Relaxed structures: F-43m GaSb(111)A on P-421m BaSe3(100)

4 cells of GaSb(111)A on 2 of BaSe3(100), with [10-1] along [01-1]; the film is strained by −2.1% and −2.3% in the plane and +1.3% along its normal. The learned potential PET-MAD placed the film on the substrate, for up to three pairs of terminations. DFT then relaxed up to 6 Å on each side of the interface, with the rest of the substrate held and the rest of the film rigid, and the same atoms of each slab alone.

The interface (14 Ba, 28 Ga, 28 Sb and 42 Se atoms), relaxed in r2SCAN+rVV10:
112
Lattice="4.2286 7.3075 0 -4.2286 7.3075 0 0 0 64" pbc="T T F"
Se -2.121 9.313 6.799
Se 2.107 9.313 6.799
Se 0.778 3.45 8.097
Se 0.779 10.758 8.097
Ba 0.023 0.088 8.5
Ba 0.023 7.395 8.5
Se -2.148 4.957 9.493
Se 2.08 4.957 9.493
Se -2.055 8.767 10.579
Se 2.173 8.767 10.579
Ba 0.017 3.712 11.894
Ba 0.017 11.02 11.894
Se -0.733 7.349 11.976
Se 3.495 7.349 11.976
Se -2.056 5.91 13.32
Se 2.172 5.91 13.32
Se -2.172 9.564 14.179
Se 2.056 9.564 14.179
Ba 0 0 15.577
Se 0.724 3.654 15.577
Ba 0 7.308 15.577
Se 0.724 10.961 15.577
Se -2.172 5.051 16.974
Se 2.056 5.051 16.974
Se -2.056 8.705 17.833
Se 2.172 8.705 17.833
Ba 0 3.654 19.23
Se -0.724 7.308 19.23
Se 3.504 7.308 19.23
Ba 0 10.961 19.23
Se -2.056 5.91 20.628
Se 2.172 5.91 20.628
Se -2.172 9.564 21.487
Se 2.056 9.564 21.487
Ba 0 0 22.884
Se 0.724 3.654 22.884
Ba 0 7.308 22.884
Se 0.724 10.961 22.884
Se -2.172 5.051 24.282
Se 2.056 5.051 24.282
Se -2.056 8.705 25.14
Se 2.172 8.705 25.14
Ba -0.022 10.965 26.448
Se -0.765 7.253 26.51
Se 3.503 7.282 26.513
Ba 0.013 3.662 26.615
Se -2.104 5.882 27.942
Se 2.23 5.869 28.005
Se 1.979 9.594 28.671
Se -2.127 9.676 28.757
Ba 0.055 0.299 29.938
Ba 0.052 7.366 29.908
Se 0.958 3.751 30.328
Se 0.764 10.844 30.253
Se -2.075 6.479 32.166
Se 2.154 8.068 32.303
Sb -2.001 3.639 32.444
Ga -1.962 7.164 34.445
Ga 0.362 10.93 34.431
Ga 0.067 3.57 34.593
Ga 2.297 7.337 34.561
Sb -1.876 9.688 35.146
Sb 0.188 6.043 35.41
Sb 0.154 13.335 35.445
Sb 2.274 9.66 35.719
Ga -1.913 9.706 37.935
Ga 0.209 6.028 38.062
Ga 0.185 13.341 38.074
Ga 2.321 9.694 38.273
Sb 0.201 1.169 39.01
Sb -1.914 4.823 39.01
Sb 2.315 4.823 39.01
Sb 0.201 8.477 39.01
Ga 0.201 1.168 41.655
Ga -1.913 4.821 41.655
Ga 2.316 4.821 41.655
Ga 0.201 8.475 41.655
Sb 0.201 3.605 42.583
Sb -1.914 7.259 42.583
Sb 2.315 7.259 42.583
Sb 0.201 10.912 42.583
Ga 0.201 3.603 45.227
Ga -1.913 7.257 45.227
Ga 2.316 7.257 45.227
Ga 0.201 10.911 45.227
Sb 0.201 6.041 46.156
Sb -1.914 9.695 46.156
Sb 2.315 9.695 46.156
Sb 0.201 13.348 46.156
Ga 0.201 6.039 48.8
Ga -1.913 9.693 48.8
Ga 2.316 9.693 48.8
Ga 0.201 13.347 48.8
Sb 0.201 1.169 49.729
Sb -1.914 4.823 49.729
Sb 2.315 4.823 49.729
Sb 0.201 8.477 49.729
Ga 0.192 1.16 52.379
Ga -1.912 4.819 52.363
Ga 2.316 4.827 52.381
Ga 0.207 8.47 52.38
Sb 0.205 3.599 53.322
Sb -1.915 7.263 53.322
Sb 2.314 7.257 53.302
Sb 0.196 10.908 53.326
Ga -0.279 3.877 55.924
Ga -1.919 6.707 55.924
Ga 2.309 7.254 55.933
Ga 0.672 11.188 55.928
Sb 0.273 6.081 57.185
Sb 2.31 9.608 57.176
Sb 0.121 13.392 57.187

The strained slab of F-43m GaSb(111)A alone (28 Ga and 28 Sb atoms), relaxed in r2SCAN+rVV10:
56
Lattice="4.2286 7.3075 0 -4.2286 7.3075 0 0 0 38.4" pbc="T T F"
Sb 0.19 13.304 6.824
Ga -2.259 7.017 8.716
Ga 2.638 7.017 8.715
Ga 0.192 11.279 8.725
Ga 0.192 3.566 9.42
Sb 0.19 6.14 9.56
Sb -1.811 9.588 9.567
Sb 2.196 9.588 9.565
Sb 0.19 13.32 10.35
Ga 0.193 6.052 12.327
Ga -1.895 9.657 12.328
Ga 2.283 9.658 12.327
Ga 0.194 13.325 12.831
Sb 0.194 1.15 13.379
Sb -1.921 4.804 13.379
Sb 2.308 4.804 13.379
Sb 0.194 8.458 13.379
Ga 0.194 1.149 16.023
Ga -1.92 4.802 16.023
Ga 2.309 4.802 16.023
Ga 0.194 8.456 16.023
Sb 0.194 3.586 16.951
Sb -1.921 7.24 16.951
Sb 2.308 7.24 16.951
Sb 0.194 10.893 16.951
Ga 0.194 3.584 19.596
Ga -1.92 7.238 19.596
Ga 2.309 7.238 19.596
Ga 0.194 10.892 19.596
Sb 0.194 6.022 20.524
Sb -1.921 9.676 20.524
Sb 2.308 9.676 20.524
Sb 0.194 13.329 20.524
Ga 0.194 6.02 23.169
Ga -1.92 9.674 23.169
Ga 2.308 9.674 23.169
Ga 0.194 13.328 23.169
Sb 0.194 1.15 24.097
Sb -1.921 4.804 24.097
Sb 2.308 4.804 24.097
Sb 0.194 8.458 24.097
Ga 0.185 1.141 26.747
Ga -1.919 4.8 26.731
Ga 2.309 4.808 26.75
Ga 0.2 8.45 26.748
Sb 0.198 3.58 27.691
Sb -1.922 7.244 27.69
Sb 2.307 7.238 27.67
Sb 0.189 10.889 27.694
Ga -0.286 3.858 30.292
Ga -1.926 6.688 30.293
Ga 2.302 7.235 30.301
Ga 0.665 11.169 30.296
Sb 2.303 9.589 31.544
Sb 0.267 6.062 31.553
Sb 0.114 13.373 31.555

The interface (14 Ba, 28 Ga, 28 Sb and 42 Se atoms), relaxed in r2SCAN+rVV10:
112
Lattice="4.2286 7.3075 0 -4.2286 7.3075 0 0 0 64" pbc="T T F"
Se -2.121 9.313 6.819
Se 2.107 9.313 6.819
Se 0.778 3.45 8.117
Se 0.779 10.758 8.117
Ba 0.023 0.088 8.52
Ba 0.023 7.395 8.52
Se -2.148 4.957 9.513
Se 2.08 4.957 9.513
Se -2.055 8.767 10.599
Se 2.173 8.767 10.599
Ba 0.017 3.712 11.914
Ba 0.017 11.02 11.914
Se -0.733 7.349 11.996
Se 3.495 7.349 11.996
Se -2.056 5.91 13.34
Se 2.172 5.91 13.34
Se -2.172 9.564 14.199
Se 2.056 9.564 14.199
Ba 0 0 15.597
Se 0.724 3.654 15.597
Ba 0 7.308 15.597
Se 0.724 10.961 15.597
Se -2.172 5.051 16.994
Se 2.056 5.051 16.994
Se -2.056 8.705 17.853
Se 2.172 8.705 17.853
Ba 0 3.654 19.25
Se -0.724 7.308 19.25
Se 3.504 7.308 19.25
Ba 0 10.961 19.25
Se -2.056 5.91 20.648
Se 2.172 5.91 20.648
Se -2.172 9.564 21.507
Se 2.056 9.564 21.507
Ba 0 0 22.904
Se 0.724 3.654 22.904
Ba 0 7.308 22.904
Se 0.724 10.961 22.904
Se -2.172 5.051 24.302
Se 2.056 5.051 24.302
Se -2.056 8.705 25.16
Se 2.172 8.705 25.16
Se -0.72 7.304 26.546
Se 3.486 7.28 26.543
Ba 0.009 3.625 26.576
Ba 0.007 10.936 26.586
Se -2.03 5.897 27.974
Se 2.148 5.893 27.966
Se -2.182 9.535 28.848
Se 2.057 9.538 28.842
Ba -4.202 7.271 30.05
Se 0.682 3.673 30.165
Ba 0.027 7.338 30.173
Se 0.705 10.98 30.174
Se -2.062 5.144 31.52
Se 2.16 5.1 31.519
Ga -2.408 4.701 33.948
Ga 1.411 4.704 33.888
Ga -0.487 1.272 34.171
Sb -0.478 6.491 34.25
Sb -2.316 9.463 34.174
Sb 1.339 9.464 34.186
Sb -0.483 13.281 34.36
Ga -2.653 9.615 36.845
Ga -0.553 6.017 36.888
Ga 1.583 9.617 36.858
Ga -0.555 13.281 37.02
Sb -0.533 3.555 37.798
Sb -0.537 10.812 37.847
Sb -2.654 7.211 37.871
Sb 1.558 7.212 37.873
Ga -0.541 3.534 40.485
Ga -2.655 7.188 40.485
Ga 1.573 7.188 40.485
Ga -0.541 10.842 40.485
Sb -0.542 1.097 41.414
Sb -2.656 4.751 41.414
Sb 1.573 4.751 41.414
Sb -0.542 8.405 41.414
Ga -0.541 1.098 44.058
Ga -2.655 4.752 44.058
Ga 1.573 4.752 44.058
Ga -0.541 8.406 44.058
Sb -0.542 5.969 44.987
Sb -2.656 9.622 44.987
Sb 1.573 9.622 44.987
Sb -0.542 13.276 44.987
Ga -0.541 5.97 47.631
Ga -2.655 9.624 47.631
Ga 1.573 9.624 47.631
Ga -0.541 13.278 47.631
Sb -0.542 3.533 48.559
Sb -2.656 7.187 48.559
Sb 1.573 7.187 48.559
Sb -0.542 10.84 48.559
Ga -0.541 3.534 51.204
Ga -2.655 7.188 51.204
Ga 1.573 7.188 51.204
Ga -0.541 10.842 51.204
Sb 1.573 4.749 51.959
Sb -0.542 1.098 52.187
Sb -2.655 4.748 52.191
Sb -0.54 8.406 52.192
Ga 1.583 4.753 54.477
Ga -0.667 1.188 54.907
Ga -2.661 4.606 54.909
Ga -0.41 8.484 54.913
Sb -0.504 5.949 55.681
Sb -2.652 9.67 55.703
Sb -0.579 13.269 55.694
Sb 1.575 9.628 56.128
Ga 1.569 4.766 57.106

The strained slab of F-43m GaSb(111)A alone (28 Ga and 28 Sb atoms), relaxed in r2SCAN+rVV10:
56
Lattice="4.2286 7.3075 0 -4.2286 7.3075 0 0 0 36" pbc="T T F"
Ga -0.507 1.226 6.562
Ga -2.397 4.669 6.561
Ga 1.383 4.668 6.561
Sb -0.507 6.461 6.562
Sb -2.337 9.431 6.573
Sb 1.323 9.432 6.574
Sb -0.507 13.218 6.67
Ga -0.505 6.005 9.236
Ga -2.62 9.624 9.248
Ga 1.609 9.625 9.248
Ga -0.505 13.271 9.352
Sb -0.505 3.554 10.192
Sb -2.613 7.201 10.235
Sb 1.602 7.2 10.235
Sb -0.506 10.819 10.234
Ga -0.506 3.528 12.861
Ga -2.62 7.182 12.861
Ga 1.608 7.182 12.861
Ga -0.506 10.836 12.861
Sb -0.506 1.091 13.789
Sb -2.621 4.745 13.789
Sb 1.608 4.745 13.789
Sb -0.506 8.399 13.789
Ga -0.506 1.093 16.434
Ga -2.62 4.746 16.434
Ga 1.608 4.746 16.434
Ga -0.506 8.4 16.434
Sb -0.506 5.963 17.362
Sb -2.621 9.616 17.362
Sb 1.608 9.616 17.362
Sb -0.506 13.27 17.362
Ga -0.506 5.964 20.006
Ga -2.62 9.618 20.006
Ga 1.608 9.618 20.006
Ga -0.506 13.272 20.006
Sb -0.506 3.527 20.935
Sb -2.621 7.181 20.935
Sb 1.608 7.181 20.935
Sb -0.506 10.834 20.935
Ga -0.506 3.528 23.579
Ga -2.62 7.182 23.579
Ga 1.608 7.182 23.579
Ga -0.506 10.836 23.579
Sb 1.609 4.743 24.335
Sb -0.507 1.092 24.562
Sb -2.62 4.742 24.567
Sb -0.505 8.4 24.568
Ga 1.618 4.747 26.853
Ga -0.632 1.182 27.282
Ga -2.626 4.6 27.285
Ga -0.375 8.478 27.289
Sb -0.469 5.942 28.056
Sb -2.617 9.664 28.079
Sb -0.544 13.263 28.069
Sb 1.61 9.622 28.503
Ga 1.604 4.76 29.481
